Relaxed structures from a DFT study of Zr on Al's site next to interstitial H in AlN (P63mc)

They can include metastable forms and reference structures, such as a clean host or a free molecule. Learned potentials proposed many of the starting structures, and made any amorphous part.

A periodic cell (Al149HN150Zr, charge +2), relaxed in DD-r2SCAN (23.6% exact exchange):
301
Lattice="15.468 0 0 -7.734 13.3956 0 0 0 14.8518" pbc="T T T"
Al -0.001 1.787 0
Al 3.091 1.785 0.002
Al 6.185 1.779 0.007
Al 9.28 1.778 0.007
Al 12.374 1.783 0.003
Al -1.545 4.464 0.003
Al 1.543 4.465 0.002
Al 4.633 4.462 0.012
Al 7.731 4.457 0.031
Al 10.831 4.461 0.02
Al -3.09 7.146 0.014
Al -0.001 7.146 0.001
Al 3.085 7.148 0.007
Al 6.178 7.147 0.031
Al 9.28 7.145 0.028
Al -4.638 9.827 0.014
Al -1.546 9.825 0.001
Al 1.544 9.825 0
Al 4.632 9.828 0.007
Al 7.732 9.83 0.02
Al -6.188 12.506 0.003
Al -3.093 12.502 0.001
Al -0.001 12.501 0
Al 3.091 12.502 0.001
Al 6.184 12.505 0.003
N -0.001 1.786 1.889
N 3.092 1.786 1.89
N 6.186 1.783 1.893
N 9.279 1.783 1.893
N 12.372 1.786 1.891
N -1.547 4.465 1.891
N 1.545 4.465 1.89
N 4.636 4.464 1.896
N 7.732 4.467 1.919
N 10.828 4.468 1.906
N -3.097 7.144 1.902
N -0.002 7.145 1.889
N 3.09 7.146 1.893
N 6.187 7.143 1.918
N 9.278 7.144 1.919
N -4.644 9.822 1.902
N -1.548 9.824 1.889
N 1.545 9.824 1.889
N 4.636 9.825 1.893
N 7.735 9.824 1.906
N -6.189 12.504 1.891
N -3.095 12.502 1.889
N -0.001 12.502 1.889
N 3.091 12.502 1.889
N 6.185 12.502 1.891
Al 1.544 0.895 2.474
Al 4.636 0.891 2.473
Al 7.733 0.888 2.475
Al 10.828 0.89 2.475
Al 13.921 0.894 2.472
Al 0 3.571 2.474
Al 3.087 3.569 2.475
Al 6.177 3.564 2.476
Al 9.285 3.563 2.477
Al 12.38 3.568 2.476
Al -1.543 6.249 2.473
Al 4.627 6.248 2.476
Al 1.542 6.25 2.473
Al 7.733 6.252 2.501
Al 10.831 6.25 2.49
Al -3.089 8.934 2.475
Al -0.001 8.931 2.473
Al 3.088 8.933 2.475
Al 6.18 8.94 2.477
Al 9.281 8.936 2.49
Al -4.641 11.616 2.473
Al -1.547 11.61 2.473
Al 1.545 11.609 2.473
Al 4.637 11.613 2.475
Al 7.732 11.618 2.476
N 1.545 0.894 4.364
N 4.636 0.891 4.363
N 7.733 0.891 4.366
N 10.828 0.891 4.365
N 13.921 0.894 4.362
N -0.001 3.571 4.364
N 3.089 3.571 4.366
N 6.176 3.564 4.365
N 9.285 3.562 4.365
N 12.378 3.569 4.365
N -1.544 6.249 4.363
N 1.542 6.25 4.363
N 4.627 6.248 4.365
N 7.736 6.253 4.423
N 10.828 6.252 4.395
N -3.09 8.933 4.365
N -0.001 8.931 4.364
N 3.09 8.932 4.366
N 6.18 8.94 4.365
N 9.281 8.932 4.395
N -4.642 11.615 4.363
N -1.548 11.61 4.364
N 1.545 11.61 4.364
N 4.638 11.612 4.365
N 7.733 11.616 4.365
Al -0.001 1.786 4.945
Al 3.09 1.784 4.945
Al 6.182 1.773 4.941
Al 9.282 1.773 4.946
Al 12.376 1.781 4.944
Al 7.73 4.429 4.918
Al 10.833 4.448 4.937
Al -1.543 4.463 4.945
Al 1.543 4.464 4.945
Al 4.63 4.46 4.943
Al 0.001 7.146 4.944
Al 3.078 7.148 4.941
Al -3.074 7.151 4.937
Al 6.153 7.161 4.918
Al 9.296 7.154 4.95
Al -4.626 9.838 4.937
Al -1.541 9.828 4.946
Al 1.543 9.826 4.947
Al 4.629 9.832 4.946
Al 7.721 9.839 4.937
Al -6.188 12.508 4.945
Al -3.092 12.504 4.944
Al 0 12.5 4.947
Al 3.09 12.502 4.946
Al 6.183 12.508 4.944
N -0.001 1.786 6.838
N 3.093 1.786 6.838
N 6.184 1.771 6.834
N 9.28 1.78 6.842
N 12.374 1.781 6.836
N 7.727 4.434 6.816
N 10.83 4.448 6.832
N -1.547 4.466 6.839
N 1.545 4.466 6.838
N 4.639 4.466 6.842
N 0.001 7.148 6.835
N -3.075 7.152 6.83
N 3.078 7.151 6.834
N 6.156 7.156 6.816
N -4.625 9.837 6.83
N -1.544 9.826 6.84
N 1.544 9.826 6.84
N 4.634 9.827 6.842
N 7.719 9.836 6.832
N -6.188 12.504 6.839
N -3.091 12.503 6.835
N 0 12.501 6.84
N 3.09 12.502 6.839
N 6.181 12.506 6.836
N 9.287 7.149 6.933
Al 7.697 6.231 7.19
Al 1.544 0.897 7.42
Al 4.633 0.887 7.418
Al 7.733 0.884 7.42
Al 10.831 0.887 7.419
Al 13.922 0.895 7.419
Al 6.169 3.539 7.398
Al 0.001 3.569 7.42
Al 3.084 3.568 7.42
Al 9.285 3.556 7.408
Al 12.388 3.556 7.416
Al -1.529 6.248 7.418
Al 1.537 6.249 7.418
Al 10.891 6.22 7.361
Al 4.602 6.254 7.398
Al -3.082 8.938 7.416
Al 0.002 8.932 7.421
Al 3.084 8.936 7.42
Al 6.174 8.943 7.408
Al 9.285 9.003 7.361
Al -4.635 11.628 7.418
Al -1.545 11.612 7.421
Al 1.545 11.61 7.421
Al 4.636 11.617 7.419
Al 7.726 11.631 7.416
H 6.612 5.604 8.9
N 7.456 6.091 9.2
N 1.545 0.898 9.312
N 4.632 0.891 9.311
N 7.733 0.897 9.316
N 10.833 0.891 9.313
N 13.924 0.896 9.311
N 0.002 3.569 9.312
N 3.084 3.568 9.313
N 6.166 3.554 9.309
N 9.294 3.572 9.316
N 12.396 3.551 9.31
N -1.525 6.246 9.311
N 1.54 6.246 9.311
N 4.613 6.244 9.309
N 10.929 6.191 9.276
N -3.098 8.929 9.314
N 0 8.93 9.314
N 3.095 8.929 9.316
N 6.193 8.943 9.315
N 9.278 9.05 9.276
N -4.635 11.632 9.311
N -1.548 11.611 9.314
N 1.547 11.61 9.314
N 4.64 11.617 9.313
N 7.725 11.64 9.31
Zr 9.214 7.107 9.768
Al 0 1.787 9.899
Al 3.086 1.783 9.9
Al 6.17 1.756 9.901
Al 9.292 1.757 9.902
Al 12.385 1.771 9.902
Al 4.605 4.446 9.916
Al 10.874 4.401 9.914
Al -1.533 4.459 9.9
Al 1.539 4.462 9.9
Al 0.009 7.147 9.902
Al 3.058 7.146 9.901
Al -3.026 7.153 9.909
Al -1.538 9.83 9.9
Al 1.543 9.827 9.9
Al 4.62 9.849 9.902
Al -4.6 9.879 9.909
Al 7.7 9.898 9.914
Al -6.187 12.519 9.9
Al -3.088 12.511 9.902
Al 0 12.499 9.9
Al 3.09 12.502 9.9
Al 6.178 12.521 9.902
Al 7.728 4.282 9.969
Al 6.025 7.232 9.969
N -0.002 1.786 11.79
N 3.093 1.786 11.79
N 6.186 1.788 11.79
N 9.28 1.79 11.79
N 12.373 1.785 11.792
N -1.549 4.466 11.79
N 1.546 4.466 11.79
N 4.64 4.466 11.799
N 7.736 4.461 11.81
N 10.827 4.464 11.793
N -3.099 7.143 11.79
N -0.001 7.145 11.791
N 3.094 7.144 11.79
N 6.184 7.149 11.809
N 9.264 7.135 11.818
N -4.645 9.821 11.79
N -1.551 9.822 11.789
N 1.546 9.823 11.789
N 4.642 9.822 11.79
N 7.732 9.825 11.793
N -6.188 12.502 11.79
N -3.094 12.502 11.791
N -0.001 12.503 11.789
N 3.092 12.503 11.789
N 6.185 12.503 11.792
Al 1.545 0.896 12.378
Al 4.635 0.891 12.381
Al 7.733 0.889 12.38
Al 10.83 0.889 12.38
Al 13.922 0.895 12.38
Al 0 3.571 12.378
Al 3.084 3.568 12.383
Al 6.17 3.558 12.403
Al 9.294 3.559 12.407
Al 12.385 3.564 12.387
Al -1.54 6.248 12.384
Al 1.542 6.25 12.381
Al 4.619 6.245 12.403
Al 7.7 6.232 12.438
Al 10.854 6.235 12.41
Al -3.09 8.933 12.386
Al 0 8.932 12.378
Al 3.088 8.933 12.38
Al 6.181 8.95 12.407
Al 9.279 8.963 12.41
Al -4.641 11.619 12.384
Al -1.547 11.61 12.378
Al 1.545 11.61 12.377
Al 4.637 11.615 12.38
Al 7.732 11.625 12.387
N 1.545 0.893 14.266
N 4.639 0.893 14.267
N 7.733 0.894 14.267
N 10.826 0.894 14.267
N 13.92 0.893 14.267
N -0.002 3.573 14.266
N 3.092 3.572 14.269
N 6.187 3.573 14.281
N 9.28 3.575 14.285
N 12.371 3.574 14.271
N 7.728 6.249 14.297
N -1.551 6.252 14.269
N 1.545 6.252 14.267
N 4.64 6.252 14.281
N 10.823 6.251 14.282
N -3.098 8.929 14.272
N -0.002 8.931 14.265
N 3.093 8.93 14.266
N 6.188 8.93 14.285
N 9.278 8.928 14.282
N -4.643 11.607 14.27
N -1.549 11.609 14.265
N 1.545 11.61 14.265
N 4.639 11.609 14.267
N 7.733 11.608 14.271

A periodic cell (Al149HN150Zr), relaxed in DD-r2SCAN (23.6% exact exchange):
301
Lattice="15.468 0 0 -7.734 13.3956 0 0 0 14.8518" pbc="T T T"
Al -0.002 1.781 -0.001
Al 6.186 1.786 0.002
Al 9.278 1.785 0.003
Al 12.371 1.781 -0.001
Al 4.641 4.468 0.002
Al 7.731 4.465 0.003
Al 10.821 4.463 0.001
Al -0.005 7.143 0.019
Al 6.186 7.145 0
Al 9.274 7.145 -0.001
Al -4.647 9.826 -0.001
Al 0.002 12.503 0.002
Al 3.093 12.503 0
N -0.002 1.78 1.89
N 3.094 1.779 1.885
N 6.186 1.786 1.894
N 9.279 1.784 1.893
N 12.37 1.777 1.889
N -1.555 4.444 1.877
N 1.548 4.429 1.854
N 4.637 4.472 1.895
N 7.73 4.466 1.893
N 10.822 4.463 1.893
N -3.117 7.149 1.877
N 6.184 7.148 1.89
N 9.27 7.146 1.889
N 3.11 7.156 1.854
N -4.648 9.826 1.89
N -1.578 9.844 1.854
N 1.564 9.834 1.854
N 4.662 9.837 1.863
N 7.737 9.827 1.888
N -6.188 12.503 1.889
N -3.1 12.508 1.885
N 0.003 12.498 1.895
N 3.094 12.5 1.89
N 6.191 12.505 1.888
N -0.005 7.142 1.962
Al -1.602 6.22 2.442
Al 1.6 6.21 2.39
Al 3.118 8.946 2.443
Al -0.01 8.999 2.39
Al 1.547 0.891 2.473
Al 4.639 0.893 2.475
Al 7.733 0.89 2.479
Al 10.823 0.886 2.478
Al 13.919 0.89 2.475
Al -0.003 3.564 2.466
Al 3.1 3.56 2.47
Al 6.183 3.574 2.479
Al 9.273 3.569 2.478
Al 12.361 3.557 2.474
Al 10.807 6.249 2.474
Al 4.637 6.262 2.493
Al 7.724 6.252 2.478
Al -3.103 8.934 2.466
Al 6.191 8.935 2.473
Al 9.276 8.931 2.475
Al -4.643 11.612 2.473
Al -1.555 11.622 2.47
Al 1.554 11.603 2.493
Al 4.645 11.612 2.473
Al 7.734 11.61 2.473
N 1.69 6.109 4.249
N -0.052 9.127 4.249
N -1.704 6.162 4.323
N 3.176 8.979 4.3
N 1.546 0.892 4.367
N 4.641 0.894 4.365
N 7.733 0.889 4.369
N 10.819 0.882 4.368
N 13.92 0.894 4.367
N 3.116 3.535 4.361
N 12.344 3.537 4.364
N -0.008 3.568 4.364
N 6.182 3.574 4.369
N 9.268 3.566 4.368
N 10.781 6.244 4.364
N 4.632 6.271 4.382
N 7.719 6.251 4.368
N -3.102 8.927 4.364
N 6.208 8.937 4.365
N 9.28 8.931 4.367
N -4.642 11.611 4.367
N -1.568 11.649 4.361
N 1.559 11.594 4.383
N 4.655 11.626 4.365
N 7.738 11.613 4.366
Al 6.187 1.787 4.949
Al 1.579 4.396 4.943
Al 10.811 4.457 4.949
Zr 0.068 7.185 4.858
Al 4.671 9.842 4.941
Al -1.591 9.888 4.943
Al -0.003 1.779 4.951
Al 3.101 1.771 4.954
Al 9.277 1.78 4.952
Al 12.361 1.764 4.953
Al -1.59 4.415 4.953
Al 4.637 4.48 4.951
Al 7.726 4.466 4.952
Al -3.16 7.134 4.952
Al 9.255 7.146 4.953
Al 3.06 7.21 4.984
Al 6.177 7.151 4.955
Al -4.649 9.826 4.951
Al 1.586 9.763 4.984
Al 7.74 9.828 4.952
Al -6.188 12.503 4.951
Al -3.104 12.518 4.954
Al 0.011 12.493 4.951
Al 3.094 12.492 4.955
Al 6.194 12.507 4.952
H 1.56 8.046 5.545
N 0.001 1.789 6.843
N 3.093 1.785 6.846
N 6.185 1.786 6.841
N 9.28 1.786 6.844
N 12.373 1.783 6.844
N -1.557 4.457 6.844
N 1.547 4.471 6.837
N 4.643 4.462 6.846
N 7.733 4.466 6.844
N 10.824 4.464 6.843
N -3.107 7.141 6.844
N 6.196 7.148 6.849
N 9.276 7.146 6.844
N -4.638 9.824 6.843
N -1.543 9.823 6.837
N 4.646 9.828 6.842
N 7.738 9.827 6.844
N -6.186 12.504 6.842
N -3.095 12.504 6.846
N -0.002 12.507 6.846
N 3.1 12.51 6.849
N 6.192 12.506 6.844
N 3.129 7.134 6.898
N 1.555 9.861 6.898
N -0.032 7.127 6.958
Al 1.546 0.893 7.427
Al 4.641 0.894 7.429
Al 7.731 0.896 7.425
Al 10.827 0.895 7.429
Al 13.921 0.894 7.427
Al -0.001 3.575 7.429
Al 3.098 3.572 7.429
Al 6.187 3.57 7.425
Al 9.276 3.57 7.427
Al 12.364 3.564 7.432
Al 4.662 6.245 7.442
Al 10.814 6.248 7.432
Al 7.734 6.251 7.429
Al -3.093 8.929 7.429
Al 6.19 8.933 7.427
Al 9.281 8.931 7.427
Al -4.641 11.61 7.427
Al -1.545 11.615 7.429
Al 1.551 11.632 7.442
Al 4.643 11.612 7.427
Al 7.735 11.611 7.427
Al -1.586 6.229 7.467
Al 1.574 6.25 7.47
Al 3.101 8.936 7.45
Al 0.012 8.956 7.47
N 1.546 0.894 9.317
N 4.64 0.894 9.319
N 7.732 0.896 9.317
N 10.827 0.897 9.32
N 13.921 0.895 9.317
N -0.001 3.575 9.322
N 3.092 3.573 9.321
N 6.188 3.57 9.317
N 9.279 3.572 9.318
N 12.371 3.571 9.322
N -1.563 6.243 9.347
N 1.551 6.247 9.348
N 4.651 6.246 9.335
N 7.736 6.25 9.32
N 10.824 6.251 9.322
N -3.092 8.929 9.322
N -0.003 8.938 9.348
N 3.098 8.934 9.34
N 6.19 8.932 9.319
N 9.282 8.93 9.317
N -4.641 11.61 9.317
N -1.548 11.609 9.32
N 1.547 11.623 9.335
N 4.642 11.613 9.319
N 7.735 11.611 9.317
Al 0 1.785 9.9
Al 3.093 1.785 9.901
Al 6.187 1.787 9.903
Al 9.279 1.787 9.903
Al 12.373 1.785 9.904
Al -1.553 4.458 9.916
Al 1.548 4.461 9.916
Al 4.644 4.462 9.905
Al 7.733 4.465 9.903
Al 10.823 4.464 9.904
Al -3.103 7.144 9.916
Al -0.005 7.142 9.907
Al 3.103 7.144 9.911
Al 6.193 7.146 9.905
Al 9.278 7.145 9.904
Al -4.642 9.825 9.9
Al -1.551 9.828 9.916
Al 1.55 9.834 9.911
Al 4.647 9.828 9.905
Al 7.736 9.826 9.9
Al -6.187 12.503 9.901
Al -3.095 12.504 9.901
Al -0.002 12.509 9.905
Al 3.097 12.508 9.905
Al 6.189 12.504 9.9
N -0.001 1.784 11.789
N 3.093 1.785 11.79
N 6.187 1.787 11.793
N 9.279 1.786 11.794
N 12.373 1.785 11.793
N -1.551 4.463 11.804
N 1.546 4.463 11.805
N 4.642 4.462 11.793
N 7.732 4.465 11.794
N 10.824 4.464 11.794
N -3.098 7.144 11.804
N -0.004 7.143 11.802
N 3.094 7.143 11.803
N 6.191 7.146 11.793
N 9.279 7.145 11.793
N -4.643 9.825 11.789
N -1.55 9.825 11.805
N 1.545 9.826 11.803
N 4.646 9.828 11.793
N 7.736 9.826 11.79
N -6.187 12.503 11.791
N -3.096 12.504 11.79
N -0.003 12.507 11.793
N 3.096 12.506 11.793
N 6.189 12.505 11.79
Al 1.546 0.892 12.375
Al 4.64 0.894 12.375
Al 7.732 0.895 12.38
Al 10.826 0.894 12.378
Al 13.92 0.893 12.376
Al -0.003 3.566 12.376
Al 3.098 3.569 12.375
Al 6.187 3.571 12.38
Al 9.277 3.571 12.379
Al 12.368 3.569 12.379
Al 4.646 6.249 12.372
Al 10.821 6.249 12.379
Al -1.549 6.251 12.385
Al 1.544 6.253 12.382
Al 7.733 6.251 12.378
Al -3.101 8.932 12.376
Al -0.001 8.929 12.382
Al 3.099 8.934 12.368
Al 6.191 8.931 12.374
Al 9.279 8.931 12.376
Al -4.642 11.611 12.374
Al -1.548 11.617 12.375
Al 1.546 11.617 12.372
Al 4.642 11.614 12.374
Al 7.734 11.611 12.375
N 1.546 0.893 14.265
N 4.64 0.894 14.264
N 7.732 0.894 14.27
N 10.824 0.893 14.268
N 13.919 0.893 14.265
N -0.006 3.564 14.26
N 3.1 3.568 14.261
N 6.186 3.572 14.271
N 9.277 3.571 14.269
N 12.366 3.568 14.267
N 4.646 6.248 14.257
N 7.731 6.25 14.268
N 10.819 6.248 14.267
N -1.549 6.251 14.285
N 1.541 6.251 14.283
N -3.104 8.931 14.26
N -0.004 8.927 14.283
N 3.102 8.936 14.252
N 6.193 8.929 14.261
N 9.279 8.93 14.265
N -4.642 11.61 14.265
N -1.548 11.619 14.261
N 1.546 11.618 14.257
N 4.641 11.617 14.261
N 7.734 11.61 14.265
Al 3.094 1.783 14.848
Al 1.547 4.447 14.828
Al -1.552 4.453 14.842
Al -3.108 7.148 14.842
Al 3.107 7.151 14.828
Al -1.564 9.834 14.828
Al 1.558 9.833 14.828
Al 4.651 9.83 14.836
Al -3.097 12.506 14.848
Al 7.734 9.825 14.85
Al -6.188 12.503 14.85
Al 6.187 12.503 14.85

A periodic cell (Al149HN150Zr, charge -1, net moment 1 μB), relaxed in DD-r2SCAN (23.6% exact exchange):
301
Lattice="15.468 0 0 -7.734 13.3956 0 0 0 14.8518" pbc="T T T"
Al 12.402 1.703 0.013
Al 3.102 1.791 0.003
Al 6.175 1.786 0.001
Al 9.211 1.869 0.01
Al 10.836 4.449 -0.001
Al -1.546 4.453 0.005
Al 1.554 4.471 0.003
Al 4.637 4.464 0.003
Al 7.716 4.487 0.009
Al -3.096 7.138 0
Al -0.012 7.122 0.003
Al 3.087 7.135 0.001
Al 6.197 7.119 0.009
Al 9.28 7.144 0
Al 4.677 9.723 0.01
Al -4.648 9.825 0
Al 7.724 9.84 -0.001
Al -6.198 12.51 0.005
Al -3.12 12.504 0.003
Al 6.129 12.568 0.013
H 12.398 0.014 0.529
N 0.012 1.794 1.895
N 3.099 1.79 1.896
N 6.186 1.787 1.895
N 9.274 1.796 1.902
N 12.389 1.825 1.939
N -1.537 4.475 1.9
N 1.553 4.469 1.896
N 4.64 4.466 1.895
N 7.728 4.47 1.901
N 10.825 4.471 1.897
N -3.093 7.145 1.894
N 0 7.141 1.896
N 3.094 7.144 1.895
N 6.188 7.138 1.901
N 9.279 7.144 1.893
N -4.64 9.824 1.894
N -1.549 9.823 1.891
N 1.54 9.816 1.891
N 4.645 9.814 1.902
N 7.737 9.819 1.897
N -6.174 12.507 1.9
N -3.096 12.505 1.896
N -0.01 12.502 1.891
N 6.228 12.496 1.939
N 3.087 12.499 2.031
Al 1.55 0.895 2.477
Al 4.641 0.894 2.478
Al 7.737 0.89 2.478
Al 10.846 0.906 2.499
Al 13.925 0.896 2.486
Al 0.003 3.575 2.477
Al 3.095 3.573 2.478
Al 6.186 3.572 2.479
Al 9.282 3.579 2.483
Al 12.38 3.589 2.483
Al -1.546 6.254 2.478
Al 1.547 6.253 2.478
Al 4.64 6.251 2.479
Al 7.736 6.253 2.483
Al 10.826 6.253 2.474
Al -3.095 8.93 2.474
Al -0.003 8.928 2.476
Al 3.092 8.935 2.478
Al 6.193 8.929 2.483
Al 9.281 8.929 2.474
Al -4.638 11.61 2.478
Al -1.551 11.609 2.476
Al 1.54 11.606 2.485
Al 4.66 11.619 2.499
Al 7.751 11.606 2.483
N 1.552 0.894 4.37
N 4.641 0.893 4.368
N 7.733 0.892 4.373
N 10.826 0.91 4.393
N 13.928 0.897 4.384
N 0.003 3.577 4.37
N 3.095 3.574 4.369
N 6.186 3.573 4.37
N 9.279 3.578 4.375
N 12.376 3.588 4.38
N -1.547 6.256 4.37
N 1.547 6.253 4.368
N 4.64 6.251 4.369
N 7.736 6.253 4.373
N 10.827 6.256 4.367
N -3.094 8.93 4.367
N -0.003 8.928 4.369
N 3.092 8.931 4.373
N 6.191 8.927 4.375
N 9.284 8.928 4.367
N -4.637 11.608 4.37
N -1.551 11.609 4.369
N 1.53 11.6 4.386
N 4.654 11.6 4.393
N 7.748 11.604 4.38
Al 6.187 1.786 4.95
Al 3.093 7.145 4.95
Al -1.549 9.823 4.949
Al 3.092 12.502 4.928
Al 0.005 1.789 4.951
Al 3.096 1.787 4.951
Al 9.28 1.791 4.958
Al 12.377 1.795 4.952
Al -1.544 4.471 4.952
Al 1.549 4.467 4.951
Al 4.64 4.466 4.952
Al 7.733 4.467 4.953
Al 10.828 4.471 4.953
Al -3.094 7.146 4.951
Al -0.001 7.145 4.951
Al 6.188 7.143 4.953
Al 9.283 7.146 4.953
Al -4.64 9.823 4.951
Al 1.542 9.822 4.957
Al 4.643 9.821 4.958
Al 7.739 9.822 4.953
Al -6.182 12.503 4.952
Al -3.094 12.503 4.951
Al -0.003 12.5 4.957
Al 6.196 12.501 4.952
N 0.007 1.791 6.84
N 3.096 1.788 6.84
N 6.184 1.788 6.838
N 9.278 1.789 6.849
N 12.374 1.79 6.847
N -1.544 4.469 6.841
N 1.55 4.467 6.84
N 4.64 4.466 6.842
N 7.731 4.467 6.842
N 10.826 4.471 6.841
N -3.095 7.145 6.843
N -0.001 7.143 6.841
N 3.093 7.141 6.838
N 6.187 7.142 6.842
N 9.281 7.145 6.844
N -4.641 9.823 6.843
N -1.55 9.822 6.84
N 1.544 9.821 6.848
N 4.641 9.82 6.849
N 7.738 9.82 6.841
N -6.183 12.504 6.841
N -3.095 12.503 6.841
N -0.004 12.502 6.848
N 3.091 12.502 6.835
N 6.19 12.501 6.847
Al 1.55 0.893 7.422
Al 4.64 0.894 7.425
Al 7.729 0.895 7.42
Al 10.828 0.888 7.424
Al 13.925 0.896 7.415
Al 0.001 3.576 7.422
Al 3.094 3.573 7.425
Al 6.186 3.573 7.425
Al 9.281 3.577 7.423
Al 12.374 3.577 7.42
Al -1.548 6.252 7.427
Al 1.547 6.252 7.425
Al 4.64 6.251 7.425
Al 7.734 6.252 7.427
Al 10.827 6.252 7.431
Al -3.095 8.93 7.428
Al -0.004 8.929 7.424
Al 3.092 8.926 7.42
Al 6.191 8.929 7.423
Al 9.281 8.93 7.431
Al -4.641 11.609 7.427
Al -1.551 11.607 7.424
Al 1.55 11.612 7.426
Al 4.636 11.613 7.424
Al 7.738 11.608 7.42
N 1.553 0.891 9.308
N 4.639 0.893 9.314
N 7.724 0.896 9.302
N 10.825 0.886 9.324
N 13.929 0.898 9.298
N 0.001 3.579 9.308
N 3.094 3.573 9.315
N 6.186 3.573 9.314
N 9.281 3.581 9.308
N 12.373 3.579 9.306
N -1.55 6.251 9.316
N 1.546 6.251 9.314
N 4.64 6.25 9.314
N 7.735 6.252 9.315
N 10.826 6.252 9.321
N -3.097 8.929 9.319
N -0.009 8.926 9.31
N 3.091 8.921 9.302
N 6.194 8.927 9.308
N 9.28 8.93 9.321
N -4.643 11.608 9.316
N -1.555 11.605 9.31
N 1.548 11.61 9.326
N 4.633 11.611 9.324
N 7.739 11.606 9.306
Al 0.008 1.791 9.887
Al 3.093 1.786 9.9
Al 6.184 1.787 9.901
Al 9.269 1.793 9.88
Al 12.383 1.791 9.881
Al -1.548 4.463 9.903
Al 1.546 4.466 9.9
Al 4.64 4.465 9.902
Al 7.733 4.467 9.9
Al 10.829 4.463 9.907
Al -3.095 7.143 9.906
Al -0.003 7.141 9.901
Al 3.093 7.142 9.901
Al 6.188 7.143 9.9
Al 9.28 7.144 9.906
Al -4.643 9.824 9.906
Al -1.55 9.822 9.903
Al 1.544 9.811 9.886
Al 4.64 9.81 9.88
Al 7.733 9.827 9.907
Al -6.19 12.503 9.903
Al -3.099 12.502 9.901
Al -0.012 12.507 9.886
Al 3.091 12.501 9.935
Al 6.196 12.508 9.881
N 0.022 1.8 11.761
N 3.097 1.789 11.788
N 6.18 1.79 11.79
N 9.252 1.805 11.751
N 12.394 1.799 11.754
N -1.546 4.463 11.791
N 1.551 4.467 11.788
N 4.64 4.465 11.791
N 7.727 4.47 11.786
N 10.829 4.46 11.798
N -3.095 7.142 11.795
N -0.005 7.134 11.788
N 3.093 7.137 11.79
N 6.187 7.136 11.786
N 9.28 7.144 11.797
N -4.644 9.824 11.795
N -1.551 9.821 11.793
N 1.54 9.792 11.763
N 4.642 9.789 11.751
N 7.73 9.828 11.798
N -6.189 12.506 11.791
N -3.105 12.504 11.788
N -0.031 12.513 11.763
N 6.208 12.513 11.754
N 3.082 12.496 11.871
Al 10.827 0.964 12.335
Al 1.482 11.573 12.345
Al 4.701 11.574 12.335
Al 1.548 0.897 12.375
Al 4.637 0.893 12.376
Al 7.731 0.895 12.369
Al 13.94 0.904 12.354
Al 0.004 3.572 12.375
Al 3.093 3.572 12.376
Al 6.186 3.574 12.377
Al 9.272 3.578 12.379
Al 12.381 3.563 12.4
Al -1.55 6.243 12.381
Al 1.545 6.249 12.376
Al 10.827 6.246 12.384
Al 4.641 6.25 12.377
Al 7.732 6.251 12.378
Al -3.099 8.928 12.381
Al -0.007 8.918 12.378
Al 3.093 8.927 12.369
Al 6.188 8.92 12.379
Al 9.276 8.933 12.384
Al -4.65 11.612 12.381
Al -1.562 11.61 12.378
Al 7.729 11.621 12.4
N 14.033 0.958 14.199
N 10.728 1.183 14.167
N 4.842 11.379 14.167
N 1.334 11.487 14.181
N 1.576 0.901 14.267
N 4.637 0.894 14.268
N 7.712 0.892 14.267
N 0.021 3.594 14.267
N 3.097 3.575 14.268
N 6.181 3.574 14.271
N 9.242 3.634 14.268
N 12.393 3.565 14.284
N -1.554 6.24 14.27
N 1.545 6.248 14.268
N 4.639 6.245 14.271
N 10.827 6.249 14.272
N 7.734 6.252 14.268
N -3.105 8.924 14.27
N -0.034 8.885 14.265
N 3.081 8.912 14.267
N 6.221 8.866 14.268
N 9.278 8.932 14.272
N -4.654 11.61 14.27
N -1.604 11.604 14.265
N 7.737 11.629 14.284
Zr 3.19 12.559 14.666
Al 0.04 1.809 14.846
Al -1.558 9.818 14.847
Al 1.502 9.787 14.847
Al -0.055 12.483 14.847
